Relaxed surfaces of Y2TeO6 (P321)

Miller indices refer to the conventional cell with roughly a = 9.1 Å, c = 5.2 Å. A slab's termination, or an adsorbate's site, needn't be the most stable one. Unless it was free, the lattice is the bulk crystal's, which may come from another functional.

A (10-10) slab with OH added as an adsorbate (1 H, 19 O, 3 Te and 6 Y atoms, net moment 1 μB), relaxed in r2SCAN with the first 15 atoms held:
29
Lattice="5.1891 0 0 0 9.0625 0 0 0 22.601" pbc="T T F"
O 1.611 1.268 6.513
O 1.357 4.418 6.474
O 1.85 7.63 6.554
Y 0.233 2.853 7.13
Te 2.53 9.053 7.517
Y 2.452 5.735 7.609
O 3.726 1.386 8.103
O 3.746 7.767 8.271
O 4.069 4.387 8.494
O 1.465 0.192 9.055
O 1.071 3.242 9.161
O 1.065 5.994 9.316
Y 2.595 1.994 10.05
Te 0 4.58 10.05
Y 0 7.917 10.05
O 4.142 5.977 10.86
O 3.759 0.192 11.026
O 4.157 3.236 10.993
O 1.182 4.378 11.52
O 1.527 7.772 11.851
O 1.534 1.375 12.024
Te 2.764 0.008 12.605
Y 2.622 5.741 12.583
Y 0.062 2.885 12.982
O 3.746 1.305 13.534
O 3.379 7.645 13.606
O 4.063 4.581 13.8
O 1.672 4.148 14.007
H 2.022 4.111 14.9

A (10-10) slab with OH added as an adsorbate (1 H, 19 O, 3 Te and 6 Y atoms, net moment 1 μB), relaxed in r2SCAN with the first 15 atoms held:
29
Lattice="5.1891 0 0 0 9.0625 0 0 0 22.601" pbc="T T F"
O 1.611 1.268 6.513
O 1.357 4.418 6.474
O 1.85 7.63 6.554
Y 0.233 2.853 7.13
Te 2.53 9.053 7.517
Y 2.452 5.735 7.609
O 3.726 1.386 8.103
O 3.746 7.767 8.271
O 4.069 4.387 8.494
O 1.465 0.192 9.055
O 1.071 3.242 9.161
O 1.065 5.994 9.316
Y 2.595 1.994 10.05
Te 0 4.58 10.05
Y 0 7.917 10.05
O 4.111 5.992 10.785
O 4.122 3.252 10.965
O 3.694 0.23 11.256
O 1.274 1.234 11.604
O 1.139 4.42 11.61
O 1.43 7.584 11.779
Y 2.73 5.778 12.43
Te 2.347 9.04 12.667
Y 4.946 2.281 12.842
O 4.245 4.378 13.539
O 3.276 7.659 13.539
O 3.109 1.459 13.555
O 0.775 0.257 13.906
H 0.133 8.586 13.891

A (10-10) slab with OH added as an adsorbate (1 H, 19 O, 3 Te and 6 Y atoms, net moment 1 μB), relaxed in r2SCAN with the first 15 atoms held:
29
Lattice="5.1891 0 0 0 9.0625 0 0 0 22.601" pbc="T T F"
O 1.611 1.268 6.513
O 1.357 4.418 6.474
O 1.85 7.63 6.554
Y 0.233 2.853 7.13
Te 2.53 9.053 7.517
Y 2.452 5.735 7.609
O 3.726 1.386 8.103
O 3.746 7.767 8.271
O 4.069 4.387 8.494
O 1.465 0.192 9.055
O 1.071 3.242 9.161
O 1.065 5.994 9.316
Y 2.595 1.994 10.05
Te 0 4.58 10.05
Y 0 7.917 10.05
O 4.136 6.003 10.764
O 4.084 3.29 10.969
O 3.672 0.183 11.102
O 1.128 4.372 11.6
O 1.406 1.389 11.841
O 1.516 7.647 11.884
Y 2.789 5.634 12.449
Te 2.519 0.042 12.643
Y 4.967 2.768 12.964
O 3.652 7.611 13.34
O 3.493 1.287 13.613
O 3.907 4.395 13.633
H 4.473 7.94 13.742
O 1.204 8.78 14.023

A (10-10) slab (18 O, 3 Te and 6 Y atoms), relaxed in r2SCAN with the first 15 atoms held:
27
Lattice="5.1891 0 0 0 9.0625 0 0 0 22.601" pbc="T T F"
O 1.611 1.268 6.513
O 1.357 4.418 6.474
O 1.85 7.63 6.554
Y 0.233 2.853 7.13
Te 2.53 9.053 7.517
Y 2.452 5.735 7.609
O 3.726 1.386 8.103
O 3.746 7.767 8.271
O 4.069 4.387 8.494
O 1.465 0.192 9.055
O 1.071 3.242 9.161
O 1.065 5.994 9.316
Y 2.595 1.994 10.05
Te 0 4.58 10.05
Y 0 7.917 10.05
O 4.126 5.994 10.786
O 4.115 3.244 10.939
O 3.725 0.192 11.046
O 1.118 4.385 11.609
O 1.44 7.764 11.831
O 1.46 1.383 11.994
Y 2.74 5.731 12.492
Te 2.656 9.049 12.581
Y 4.952 2.847 12.969
O 3.34 7.627 13.543
O 3.569 1.266 13.589
O 3.826 4.411 13.629

A (10-10) slab (18 O, 3 Te and 6 Y atoms), relaxed in HSE06+D4 with the first 15 atoms held:
27
Lattice="5.1891 0 0 0 9.0625 0 0 0 22.601" pbc="T T F"
O 1.611 1.268 6.513
O 1.357 4.418 6.474
O 1.85 7.63 6.554
Y 0.233 2.853 7.13
Te 2.53 9.053 7.517
Y 2.452 5.735 7.609
O 3.726 1.386 8.103
O 3.746 7.767 8.271
O 4.069 4.387 8.494
O 1.465 0.192 9.055
O 1.071 3.242 9.161
O 1.065 5.994 9.316
Y 2.595 1.994 10.05
Te 0 4.58 10.05
Y 0 7.917 10.05
O 4.131 5.988 10.777
O 4.123 3.239 10.92
O 3.721 0.192 11.02
O 1.107 4.395 11.602
O 1.445 7.783 11.81
O 1.473 1.381 11.989
Y 2.733 5.74 12.462
Te 2.664 9.055 12.547
Y 4.942 2.853 12.941
O 3.591 1.254 13.544
O 3.329 7.634 13.503
O 3.805 4.404 13.581

A (10-10) slab with OH added as an adsorbate (1 H, 19 O, 3 Te and 6 Y atoms, net moment 1 μB), relaxed in HSE06+D4 with the first 15 atoms held:
29
Lattice="5.1891 0 0 0 9.0625 0 0 0 22.601" pbc="T T F"
O 1.611 1.268 6.513
O 1.357 4.418 6.474
O 1.85 7.63 6.554
Y 0.233 2.853 7.13
Te 2.53 9.053 7.517
Y 2.452 5.735 7.609
O 3.726 1.386 8.103
O 3.746 7.767 8.271
O 4.069 4.387 8.494
O 1.465 0.192 9.055
O 1.071 3.242 9.161
O 1.065 5.994 9.316
Y 2.595 1.994 10.05
Te 0 4.58 10.05
Y 0 7.917 10.05
O 4.118 5.986 10.778
O 4.132 3.247 10.946
O 3.665 0.203 11.195
O 1.285 1.26 11.604
O 1.124 4.431 11.608
O 1.414 7.62 11.774
Y 2.705 5.819 12.386
Te 2.366 9.061 12.63
Y 4.98 2.341 12.821
O 3.173 1.463 13.485
O 4.163 4.397 13.541
O 3.277 7.676 13.488
O 0.839 0.298 13.893
H 0.192 8.638 13.897
